Zn3In3AsP2Te3 (Cm)

Zn3In3AsP2Te3 was derived from ZnInAsTe (R3m; itself a constructed crystal) by replacing 66.7% of the As by P in an ordered pattern.

HSE06: hybrid DFT (our DFT code), gave the structure
r2SCAN: meta-GGA DFT (our DFT code), relaxed for itself
MACE-MPA-0+D3(BJ): machine-learned potential, relaxed for itself

Computing times, on virtual CPUs of a shared AMD EPYC server
Method | k-points | One run
HSE06 (our DFT code) | 3×3×3 | 93 s on 2 CPUs
r2SCAN (our DFT code) | 4×4×4 | 2 min on 1 CPU
HISS (our DFT code) | 2×2×2 | 97 s on 1 CPU
MACE-MPA-0+D3(BJ) | n/a | under 1 s on 1 CPU
One run is the wall time to compute the 12-atom cell from scratch, at fixed geometry with those k-points, plus any analysis of its bands, orbitals and charges, which differs between methods. Semilocal runs correct the energies, forces and stresses of HSE06 (our DFT code) and HISS (our DFT code) for a coarse k-mesh, and a single run's time leaves them out.

Spin-orbit coupling is left out of the properties listed below, though the crystal holds Te. The formation energy's elemental references include orthorhombic P.

Monoclinic, Cm (No. 8), with a = 7.403 Å, b = 12.824 Å, c = 7.437 Å, β = 109.4°
Zn 4b (0.337, 0.3334, 0.010), 2a (0.333, 0, 0.998)
P 4b (0.449, 0.3337, 0.347)
As 2a (0.448, 0, 0.346)
In 2a (0.825, 0, 0.458), 4b (0.316, 0.1704, 0.458)
Te 4b (0.456, 0.1680, 0.865), 2a (0.954, 0, 0.865)

Property | Method and value
Band gap (eV) | HSE06 gives 1.15, r2SCAN gives 0.82
Formation energy (eV/atom) | HSE06 gives −0.467, r2SCAN gives −0.465, MACE-MPA-0+D3(BJ) gives −0.284
Volume per atom (Å³) | HSE06 gives 27.75, r2SCAN gives 27.58, MACE-MPA-0+D3(BJ) gives 27.47
Bulk modulus (GPa) | MACE-MPA-0+D3(BJ) gives 60
Harmonic-mean electron mass (m_e) | r2SCAN gives 0.073

In HSE06 the gap is direct in this ordered cell. vdW-DF2 typically makes a semiconductor's gap 1.0 eV too narrow. VdW-DF2 in the program VASP disagrees on the band gap, giving 0.00 eV. Local-orbital BLYP+D3 in the program SIESTA disagrees on the band gap, giving 0.37 eV.

At 0 K, HSE06 finds no imaginary vibration at the zone centre.